Relaxed structures from a DFT study of Pt on C's site in SiC (P63mc); 4H polytype, quasi-cubic (k) C site

They can include metastable forms, forms that only their symmetry keeps from distorting, and reference structures, such as a clean host or a free molecule. Many lattices were held, and may come from another functional.

A supercell with the defect (35 C, 1 Pt and 36 Si atoms, charge +2), relaxed in r2SCAN:
72
Lattice="9.228 0 0 4.614 7.9917 0 0 0 10.0714" pbc="T T T"
Si 4.614 2.664 0.011
Si 7.694 2.682 0.001
Si 10.762 2.682 0
Si 6.169 5.322 0
Si 9.228 5.328 0.002
Si 12.286 5.322 0.001
Si 7.704 7.979 0.001
Si 10.752 7.979 0
Pt 0 0 1.505
C 3.1 0.006 1.892
C 6.127 0.008 1.89
C 1.557 2.681 1.89
C 4.614 2.664 1.895
C 7.673 2.681 1.892
C 3.069 5.304 1.892
C 6.157 5.303 1.89
C 9.228 5.328 1.888
Si 3.086 1.781 2.533
Si 6.142 1.782 2.533
Si 4.614 4.428 2.533
Si 7.695 4.444 2.524
Si 10.76 4.442 2.524
Si 9.229 7.098 2.524
Si 9.229 1.954 2.602
Si 6.306 7.014 2.602
Si 12.149 7.015 2.602
C 3.076 1.776 4.42
C 6.151 1.776 4.42
C 4.614 4.439 4.42
C 7.694 4.442 4.408
C 10.762 4.442 4.408
C 9.228 7.099 4.408
C 9.228 1.791 4.455
C 6.164 7.096 4.455
C 12.291 7.097 4.455
Si 0 0 5.031
Si 3.098 0.006 5.041
Si 6.13 0.007 5.042
Si 1.555 2.68 5.042
Si 4.614 2.664 5.044
Si 7.673 2.68 5.041
Si 3.07 5.305 5.041
Si 6.157 5.306 5.042
Si 9.228 5.328 5.04
C 4.614 2.664 6.932
C 7.685 2.686 6.915
C 10.771 2.686 6.916
C 6.168 5.313 6.916
C 9.228 5.328 6.924
C 12.287 5.313 6.915
C 7.711 7.985 6.915
C 10.745 7.985 6.916
C 0 0 7.015
Si 1.62 0.935 7.491
Si 7.608 0.936 7.491
Si 4.613 6.121 7.491
Si 4.613 0.894 7.566
Si 3.082 3.549 7.566
Si 6.147 3.548 7.566
Si 9.228 3.56 7.556
Si 7.696 6.212 7.556
Si 10.759 6.212 7.556
Si 0 0 9.25
C 1.584 0.914 9.402
C 7.645 0.915 9.402
C 9.228 3.552 9.448
C 4.613 6.163 9.402
C 7.69 6.216 9.448
C 10.766 6.216 9.448
C 4.614 0.888 9.456
C 3.076 3.552 9.456
C 6.152 3.552 9.456

A supercell with the defect (127 C, 1 Pt and 128 Si atoms, charge +2), relaxed in r2SCAN:
256
Lattice="12.304 0 0 6.152 10.6556 0 0 0 20.1428" pbc="T T T"
Si 4.615 2.664 0.001
Si 7.687 2.665 0.001
Si 6.151 5.325 0.001
Si 9.229 5.328 0
Si 12.303 5.335 0
Si 10.772 7.987 0
Si 13.836 7.988 0.001
Pt 18.452 10.652 1.504
C 3.113 0.005 1.883
C 6.151 0.006 1.884
C 9.189 0.007 1.885
C 1.56 2.694 1.884
C 4.615 2.665 1.888
C 7.689 2.666 1.888
C 10.744 2.697 1.888
C 3.08 5.324 1.884
C 6.153 5.326 1.888
C 9.226 5.326 1.886
C 12.303 5.33 1.889
C 4.6 7.953 1.886
C 7.707 7.955 1.888
C 10.767 7.989 1.889
C 13.839 7.99 1.889
Si 3.089 1.784 2.534
Si 6.153 1.781 2.525
Si 9.217 1.786 2.535
Si 4.618 4.439 2.525
Si 7.69 4.44 2.525
Si 10.754 4.468 2.528
Si 13.852 4.469 2.529
Si 6.155 7.089 2.535
Si 9.246 7.079 2.528
Si 12.304 7.104 2.526
Si 15.361 7.08 2.53
Si 10.796 9.761 2.53
Si 13.812 9.762 2.53
Si 12.304 1.969 2.595
Si 7.858 9.67 2.596
Si 16.747 9.669 2.597
C 3.077 1.777 4.42
C 6.154 1.777 4.415
C 9.23 1.777 4.421
C 12.305 1.797 4.437
C 4.616 4.441 4.415
C 7.692 4.441 4.415
C 10.766 4.445 4.416
C 13.845 4.444 4.417
C 6.154 7.105 4.421
C 9.232 7.102 4.416
C 12.306 7.105 4.415
C 15.379 7.102 4.417
C 7.708 9.758 4.438
C 10.771 9.768 4.417
C 13.84 9.768 4.417
C 16.902 9.758 4.439
Si 0 0 5.032
Si 6.152 0.004 5.048
Si 4.618 2.667 5.046
Si 7.687 2.667 5.046
Si 3.079 5.326 5.048
Si 6.153 5.323 5.046
Si 9.226 5.327 5.048
Si 12.304 5.331 5.047
Si 10.769 7.99 5.047
Si 13.84 7.991 5.048
Si 3.093 0.007 5.061
Si 9.212 0.007 5.061
Si 1.552 2.675 5.06
Si 10.752 2.676 5.061
Si 4.612 7.974 5.061
Si 7.694 7.974 5.061
C 0 0 6.915
C 3.079 0.001 6.934
C 6.152 0.001 6.929
C 9.225 0.001 6.934
C 1.54 2.666 6.934
C 4.614 2.664 6.928
C 7.689 2.664 6.928
C 10.764 2.666 6.934
C 3.077 5.327 6.929
C 6.152 5.327 6.929
C 9.227 5.327 6.929
C 12.304 5.328 6.927
C 4.613 7.989 6.934
C 7.691 7.989 6.934
C 10.766 7.991 6.927
C 13.842 7.992 6.928
Si 1.537 0.887 7.56
Si 4.615 0.889 7.564
Si 7.686 0.889 7.565
Si 10.765 0.887 7.56
Si 3.078 3.552 7.564
Si 6.151 3.551 7.561
Si 9.224 3.552 7.564
Si 12.303 3.554 7.563
Si 4.614 6.212 7.565
Si 7.689 6.212 7.564
Si 10.765 6.215 7.56
Si 13.841 6.215 7.56
Si 6.151 8.878 7.56
Si 9.229 8.878 7.563
Si 12.303 8.879 7.56
Si 15.377 8.878 7.563
C 10.764 6.214 9.449
C 13.84 6.214 9.449
C 12.302 8.878 9.449
C 1.535 0.885 9.45
C 4.612 0.887 9.453
C 7.688 0.887 9.453
C 10.765 0.886 9.45
C 3.074 3.55 9.453
C 6.15 3.55 9.451
C 9.226 3.55 9.453
C 12.302 3.55 9.451
C 4.612 6.214 9.453
C 7.687 6.214 9.453
C 6.15 8.879 9.45
C 9.226 8.878 9.451
C 15.378 8.878 9.452
Si -0.001 -0.001 10.072
Si 4.614 2.663 10.073
Si 7.688 2.663 10.073
Si 10.766 2.663 10.073
Si 13.84 2.663 10.073
Si 3.075 5.327 10.072
Si 6.151 5.326 10.073
Si 9.227 5.327 10.072
Si 12.303 5.328 10.07
Si 4.613 7.991 10.073
Si 7.689 7.991 10.073
Si 10.766 7.99 10.07
Si 13.84 7.99 10.07
Si 9.226 10.654 10.073
Si 12.303 10.654 10.072
Si 15.379 10.654 10.073
C 0 0 11.963
C 3.075 -0.001 11.963
C 6.152 0 11.958
C 9.229 -0.001 11.963
C 1.537 2.663 11.963
C 4.615 2.664 11.96
C 7.689 2.664 11.96
C 10.767 2.663 11.963
C 3.076 5.328 11.958
C 6.152 5.327 11.96
C 9.227 5.327 11.958
C 12.304 5.329 11.956
C 4.614 7.993 11.963
C 7.69 7.993 11.963
C 10.767 7.991 11.956
C 13.841 7.991 11.956
Si 3.079 1.778 12.583
Si 6.153 1.776 12.585
Si 9.227 1.778 12.583
Si 12.305 1.774 12.586
Si 4.615 4.441 12.585
Si 7.691 4.441 12.585
Si 10.767 4.444 12.581
Si 13.842 4.444 12.58
Si 6.153 7.102 12.583
Si 9.232 7.103 12.581
Si 12.305 7.105 12.583
Si 15.378 7.103 12.581
Si 7.689 9.769 12.586
Si 10.769 9.766 12.581
Si 13.841 9.766 12.581
Si 16.921 9.769 12.586
C 3.08 1.779 14.478
C 6.154 1.777 14.481
C 9.228 1.779 14.479
C 12.306 1.775 14.497
C 4.616 4.442 14.481
C 7.693 4.442 14.481
C 10.769 4.447 14.475
C 13.843 4.447 14.475
C 6.154 7.103 14.479
C 9.235 7.104 14.475
C 12.307 7.106 14.479
C 15.378 7.104 14.475
C 7.69 9.771 14.497
C 10.772 9.766 14.475
C 13.841 9.766 14.475
C 16.923 9.771 14.497
Si 0.001 0.001 15.098
Si 3.09 0.001 15.082
Si 6.153 0.001 15.096
Si 9.217 0.001 15.083
Si 1.545 2.677 15.082
Si 4.618 2.666 15.098
Si 7.689 2.667 15.099
Si 10.761 2.677 15.082
Si 3.077 5.329 15.096
Si 6.153 5.326 15.099
Si 9.229 5.329 15.096
Si 12.305 5.332 15.096
Si 4.609 7.982 15.083
Si 7.698 7.981 15.082
Si 10.77 7.991 15.096
Si 13.841 7.991 15.097
C 4.616 2.665 16.991
C 7.689 2.665 16.992
C 10.761 2.689 16.972
C 13.848 2.688 16.971
C 6.153 5.327 16.992
C 9.231 5.33 16.989
C 12.305 5.331 16.989
C 15.378 5.33 16.988
C 7.708 7.975 16.973
C 10.769 7.991 16.989
C 13.841 7.991 16.99
C 16.902 7.976 16.973
C 9.252 10.649 16.971
C 15.359 10.65 16.972
C 12.305 10.653 16.988
C 0.001 0.001 17.1
Si 1.626 0.939 17.553
Si 4.629 0.891 17.618
Si 7.675 0.892 17.618
Si 10.679 0.94 17.554
Si 3.086 3.563 17.618
Si 6.151 3.551 17.622
Si 9.216 3.563 17.619
Si 12.304 3.563 17.613
Si 4.61 6.2 17.619
Si 7.694 6.2 17.619
Si 10.767 6.216 17.621
Si 13.841 6.216 17.621
Si 6.153 8.778 17.555
Si 9.238 8.874 17.613
Si 12.304 8.879 17.621
Si 15.371 8.874 17.614
Si 0 0 19.314
C 1.586 0.915 19.466
C 4.615 0.887 19.514
C 7.686 0.887 19.514
C 10.716 0.916 19.47
C 3.076 3.553 19.514
C 6.15 3.55 19.518
C 9.225 3.553 19.515
C 12.302 3.552 19.512
C 4.612 6.211 19.515
C 7.69 6.211 19.515
C 10.764 6.214 19.517
C 13.841 6.214 19.517
C 6.152 8.821 19.471
C 9.228 8.877 19.512
C 12.303 8.879 19.517
C 15.378 8.878 19.513
Si 10.765 2.69 20.139
Si 13.842 2.688 20.136
Si 15.378 5.327 20.14
Si 7.712 7.977 20.14
Si 16.896 7.977 20.138
Si 9.249 10.643 20.136
Si 15.357 10.644 20.137
Si 12.303 10.654 20.14

A supercell with the defect (35 C, 1 Pt and 36 Si atoms, charge +2), relaxed in HSE06 with r2SCAN's correction to the forces for the k-mesh:
72
Lattice="9.2062 0 0 4.6031 7.9728 0 0 0 10.0483" pbc="T T T"
Si 4.6 2.655 0.01
Si 7.674 2.672 0.001
Si 10.732 2.672 0.001
Si 6.151 5.309 0
Si 9.203 5.313 0
Si 12.254 5.31 0.002
Si 7.681 7.957 0.002
Si 10.726 7.958 0.001
Pt 4.602 7.972 1.439
C 3.089 0.005 1.887
C 6.117 0.006 1.886
C 1.551 2.671 1.885
C 4.603 2.657 1.888
C 7.656 2.672 1.888
C 3.063 5.294 1.888
C 6.142 5.292 1.885
C 9.206 5.315 1.881
Si 3.081 1.779 2.524
Si 6.13 1.779 2.524
Si 4.605 4.42 2.524
Si 7.68 4.435 2.515
Si 10.737 4.433 2.515
Si 9.209 7.083 2.514
Si 9.209 1.93 2.59
Si 6.275 7.01 2.589
Si 12.141 7.011 2.59
C 3.076 1.778 4.407
C 6.143 1.778 4.407
C 9.213 1.788 4.445
C 4.609 4.434 4.407
C 7.683 4.438 4.395
C 10.742 4.438 4.394
C 6.152 7.088 4.445
C 9.213 7.087 4.394
C 12.272 7.088 4.445
Si 0.003 0.003 5.024
Si 3.094 0.009 5.023
Si 6.119 0.009 5.025
Si 1.554 2.677 5.025
Si 4.606 2.661 5.03
Si 7.659 2.677 5.024
Si 3.065 5.296 5.024
Si 6.146 5.297 5.025
Si 9.209 5.319 5.025
C 4.604 2.658 6.915
C 7.668 2.682 6.895
C 10.746 2.682 6.896
C 6.157 5.299 6.897
C 9.207 5.315 6.906
C 12.257 5.299 6.895
C 7.696 7.964 6.895
C 10.718 7.965 6.897
C 0.001 0 7.017
Si 1.629 0.938 7.471
Si 4.601 0.89 7.549
Si 7.575 0.94 7.471
Si 3.073 3.539 7.549
Si 6.13 3.538 7.549
Si 9.205 3.55 7.538
Si 4.601 6.088 7.472
Si 7.677 6.195 7.538
Si 10.732 6.195 7.538
Si 13.807 7.971 9.151
C 1.571 0.905 9.38
C 4.597 0.88 9.434
C 7.625 0.905 9.382
C 3.062 3.539 9.434
C 6.132 3.539 9.433
C 9.2 3.538 9.424
C 4.596 6.148 9.381
C 7.666 6.196 9.424
C 10.734 6.196 9.424

A supercell with the defect (35 C, 1 Pt and 36 Si atoms, charge +2), relaxed in PBEsol with r2SCAN's correction to the forces for the k-mesh:
72
Lattice="9.2371 0 0 4.6185 7.9995 0 0 0 10.0796" pbc="T T T"
Si 4.615 2.664 0.008
Si 7.699 2.681 0
Si 12.295 5.326 0
Si 7.706 7.984 0
Pt 0 0 1.476
C 3.102 0.006 1.891
C 6.134 0.008 1.888
C 1.559 2.682 1.888
C 4.618 2.666 1.893
C 7.679 2.682 1.891
C 3.074 5.309 1.891
C 6.162 5.307 1.889
C 9.237 5.332 1.886
Si 3.092 1.785 2.532
Si 6.151 1.785 2.532
Si 4.621 4.434 2.532
Si 10.773 4.449 2.522
Si 7.706 4.45 2.523
Si 9.241 7.105 2.522
Si 9.24 1.951 2.599
Si 6.308 7.026 2.599
Si 12.17 7.028 2.599
C 3.086 1.785 4.42
C 6.164 1.785 4.42
C 4.625 4.45 4.421
C 7.709 4.454 4.407
C 10.778 4.453 4.407
C 9.244 7.111 4.407
C 9.244 1.796 4.457
C 6.175 7.111 4.457
C 12.312 7.111 4.457
Si 0.003 0.004 5.038
Si 3.105 0.01 5.04
Si 6.139 0.011 5.041
Si 1.56 2.686 5.041
Si 4.622 2.67 5.046
Si 7.684 2.687 5.04
Si 3.076 5.314 5.04
Si 6.167 5.314 5.041
Si 9.241 5.337 5.041
C 4.619 2.666 6.935
C 7.694 2.691 6.916
C 10.782 2.691 6.918
C 6.178 5.317 6.918
C 9.238 5.333 6.928
C 12.298 5.317 6.916
C 7.722 7.99 6.916
C 10.754 7.991 6.918
C 0.001 0 7.023
Si 1.625 0.936 7.491
Si 7.61 0.937 7.492
Si 4.616 6.12 7.491
Si 4.616 0.893 7.571
Si 6.151 3.549 7.571
Si 3.083 3.55 7.571
Si 9.235 3.561 7.56
Si 7.703 6.215 7.56
Si 10.768 6.216 7.56
Si 13.852 7.997 9.234
C 1.58 0.909 9.408
C 7.645 0.911 9.408
C 4.611 6.163 9.408
C 4.612 0.883 9.462
C 6.152 3.55 9.462
C 3.072 3.55 9.462
C 9.23 3.55 9.453
C 7.691 6.216 9.453
C 10.77 6.216 9.453
Si 10.769 2.681 10.078
Si 6.171 5.326 10.078
Si 9.234 5.331 10.078
Si 10.761 7.985 10.078
